Relaxed surfaces of LiO2H3 (C2221)

Miller indices refer to the conventional cell with roughly a = 3.1 Å, b = 8.1 Å, c = 6.8 Å. A slab's termination, or an adsorbate's site, needn't be the most stable one. Unless it was free, the lattice is the bulk crystal's, which may come from another functional.

A (011) slab (24 H, 8 Li and 16 O atoms), relaxed in r2SCAN+rVV10:
48
Lattice="3.1197 0 0 0 10.7573 0 0 0 24.0176" pbc="T T F"
H 1.529 1.908 7.024
Li 3.096 6.357 7.751
H 1.59 8.392 7.863
H 2.787 10.009 7.908
H 1.632 0.63 8.03
O 1.522 1.721 7.967
H 1.929 4.439 7.981
O 1.534 7.409 8.06
O 1.847 10.033 8.135
O 2.874 4.558 8.16
Li 3.096 2.653 8.744
H 1.484 7.477 9.092
H 2.974 4.945 9.666
Li 1.632 9.726 10.024
H 0.089 0.795 10.644
O 1.35 7.81 10.575
H 0.385 7.858 10.638
O 0.209 2.389 10.699
H 1.177 2.427 10.7
O 3.07 5.038 10.682
O 0.069 10.558 10.842
H 0.015 4.067 10.894
Li 1.519 5.983 11.352
H 0.026 10.6 11.831
H 1.586 8.399 12.187
Li 3.079 2.258 12.666
H 1.575 4.174 13.124
O 1.629 8.441 13.176
O 1.51 3.203 13.336
H 2.737 5.814 13.318
O 1.769 5.852 13.318
H 1.945 0.383 13.379
O 2.91 0.431 13.443
H 1.648 7.446 13.374
Li 0.073 9.273 13.993
H 1.414 3.296 14.351
H 3.044 0.764 14.926
Li 1.536 5.588 15.274
O 1.314 3.683 15.858
O 0.287 8.965 15.883
O 3.094 0.832 15.957
H 0.369 3.802 16.036
H 0.072 7.612 15.987
O 3.082 6.52 16.051
H 1.228 8.989 16.109
H 0.03 10.606 16.155
Li 1.536 1.884 16.267
H 3.089 6.333 16.994
